Relaxed structures: V3Al

Biaxial strain was applied to V3Al in the (100) plane. Positive strain is tensile. The atoms and the rest of the lattice relaxed, so that the only stress is the imposed one.

V3Al (P4/mmm), relaxed in r2SCAN-L (VASP):
{"group": "P4/mmm", "cell": {"a": 3.074, "c": 5.828}, "sites": [["Al", "1b", 0, 0, 0.5], ["V", "1a", 0, 0, 0], ["V", "2h", 0.5, 0.5, 0.229]]}

V3Al (P4/mmm), relaxed in WC (SIESTA):
{"group": "P4/mmm", "cell": {"a": 3.056, "c": 5.849}, "sites": [["Al", "1b", 0, 0, 0.5], ["V", "1a", 0, 0, 0], ["V", "2h", 0.5, 0.5, 0.2259]]}

V3Al (P4/mmm), -0.8% biaxial strain in the (100) plane, relaxed in r2SCAN (our DFT code):
{"group": "Pmmm", "cell": {"a": 3.042, "b": 3.089, "c": 5.801}, "sites": [["Al", "1c", 0, 0, 0.5], ["V", "1a", 0, 0, 0], ["V", "2t", 0.5, 0.5, 0.2268]]}

V3Al (P4/mmm), -0.8% biaxial strain in the (100) plane, relaxed in PBEsol (our DFT code):
{"group": "Pmmm", "cell": {"a": 3.019, "b": 3.065, "c": 5.789}, "sites": [["Al", "1c", 0, 0, 0.5], ["V", "1a", 0, 0, 0], ["V", "2t", 0.5, 0.5, 0.226]]}

V3Al (P4/mmm), -0.8% biaxial strain in the (100) plane, relaxed in r2SCAN-L (VASP):
{"group": "Pmmm", "cell": {"a": 3.05, "b": 3.099, "c": 5.781}, "sites": [["Al", "1c", 0, 0, 0.5], ["V", "1a", 0, 0, 0], ["V", "2t", 0.5, 0.5, 0.2298]]}

V3Al (P4/mmm), -0.8% biaxial strain in the (100) plane, relaxed in HSE06 (our DFT code):
{"group": "Pmmm", "cell": {"a": 3.035, "b": 3.079, "c": 5.758}, "sites": [["Al", "1c", 0, 0, 0.5], ["V", "1a", 0, 0, 0], ["V", "2t", 0.5, 0.5, 0.2237]]}

V3Al (P4/mmm), -1.6% biaxial strain in the (100) plane, relaxed in r2SCAN (our DFT code):
{"group": "Pmmm", "cell": {"a": 3.018, "b": 3.113, "c": 5.755}, "sites": [["Al", "1c", 0, 0, 0.5], ["V", "1a", 0, 0, 0], ["V", "2t", 0.5, 0.5, 0.228]]}

V3Al (P4/mmm), -1.6% biaxial strain in the (100) plane, relaxed in PBEsol (our DFT code):
{"group": "Pmmm", "cell": {"a": 2.995, "b": 3.089, "c": 5.743}, "sites": [["Al", "1c", 0, 0, 0.5], ["V", "1a", 0, 0, 0], ["V", "2t", 0.5, 0.5, 0.2271]]}

V3Al (P4/mmm), -1.6% biaxial strain in the (100) plane, relaxed in r2SCAN-L (VASP):
{"group": "Pmmm", "cell": {"a": 3.025, "b": 3.126, "c": 5.735}, "sites": [["Al", "1c", 0, 0, 0.5], ["V", "1a", 0, 0, 0], ["V", "2t", 0.5, 0.5, 0.2309]]}

V3Al (P4/mmm), -1.6% biaxial strain in the (100) plane, relaxed in HSE06 (our DFT code):
{"group": "Pmmm", "cell": {"a": 3.011, "b": 3.101, "c": 5.712}, "sites": [["Al", "1c", 0, 0, 0.5], ["V", "1a", 0, 0, 0], ["V", "2t", 0.5, 0.5, 0.225]]}

V3Al (P4/mmm), -2.4% biaxial strain in the (100) plane, relaxed in r2SCAN (our DFT code):
{"group": "Pmmm", "cell": {"a": 2.993, "b": 3.139, "c": 5.708}, "sites": [["Al", "1c", 0, 0, 0.5], ["V", "1a", 0, 0, 0], ["V", "2t", 0.5, 0.5, 0.2293]]}

V3Al (P4/mmm), -2.4% biaxial strain in the (100) plane, relaxed in PBEsol (our DFT code):
{"group": "Pmmm", "cell": {"a": 2.97, "b": 3.115, "c": 5.696}, "sites": [["Al", "1c", 0, 0, 0.5], ["V", "1a", 0, 0, 0], ["V", "2t", 0.5, 0.5, 0.2284]]}

V3Al (P4/mmm), -2.4% biaxial strain in the (100) plane, relaxed in AM05 (VASP):
{"group": "Pmmm", "cell": {"a": 2.97, "b": 3.113, "c": 5.702}, "sites": [["Al", "1c", 0, 0, 0.5], ["V", "1a", 0, 0, 0], ["V", "2t", 0.5, 0.5, 0.2286]]}

V3Al (P4/mmm), -2.4% biaxial strain in the (100) plane, relaxed in r2SCAN-L (VASP):
{"group": "Pmmm", "cell": {"a": 3.001, "b": 3.154, "c": 5.688}, "sites": [["Al", "1c", 0, 0, 0.5], ["V", "1a", 0, 0, 0], ["V", "2t", 0.5, 0.5, 0.2326]]}

V3Al (P4/mmm), -2.4% biaxial strain in the (100) plane, relaxed in HSE06 (our DFT code):
{"group": "Pmmm", "cell": {"a": 2.986, "b": 3.125, "c": 5.665}, "sites": [["Al", "1c", 0, 0, 0.5], ["V", "1a", 0, 0, 0], ["V", "2t", 0.5, 0.5, 0.2263]]}

V3Al (P4/mmm), -2.4% biaxial strain in the (100) plane, relaxed in WC (SIESTA):
{"group": "Pmmm", "cell": {"a": 2.982, "b": 3.134, "c": 5.71}, "sites": [["Al", "1c", 0, 0, 0.5], ["V", "1a", 0, 0, 0], ["V", "2t", 0.5, 0.5, 0.2293]]}

V3Al (P4/mmm), -2.4% biaxial strain in the (100) plane, other dimensions held, relaxed in r2SCAN (our DFT code):
{"group": "Pmmm", "cell": {"a": 2.993, "b": 3.067, "c": 5.708}, "sites": [["Al", "1c", 0, 0, 0.5], ["V", "1a", 0, 0, 0], ["V", "2t", 0.5, 0.5, 0.229]]}

V3Al (P4/mmm), -2.4% biaxial strain in the (100) plane, other dimensions held, relaxed in PBEsol (our DFT code):
{"group": "Pmmm", "cell": {"a": 2.97, "b": 3.043, "c": 5.696}, "sites": [["Al", "1c", 0, 0, 0.5], ["V", "1a", 0, 0, 0], ["V", "2t", 0.5, 0.5, 0.2282]]}

V3Al (P4/mmm), -2.4% biaxial strain in the (100) plane, other dimensions held, relaxed in r2SCAN-L (VASP):
{"group": "Pmmm", "cell": {"a": 3.001, "b": 3.075, "c": 5.688}, "sites": [["Al", "1c", 0, 0, 0.5], ["V", "1a", 0, 0, 0], ["V", "2t", 0.5, 0.5, 0.232]]}

V3Al (P4/mmm), -2.4% biaxial strain in the (100) plane, other dimensions held, relaxed in HSE06 (our DFT code):
{"group": "Pmmm", "cell": {"a": 2.986, "b": 3.06, "c": 5.665}, "sites": [["Al", "1c", 0, 0, 0.5], ["V", "1a", 0, 0, 0], ["V", "2t", 0.5, 0.5, 0.2265]]}
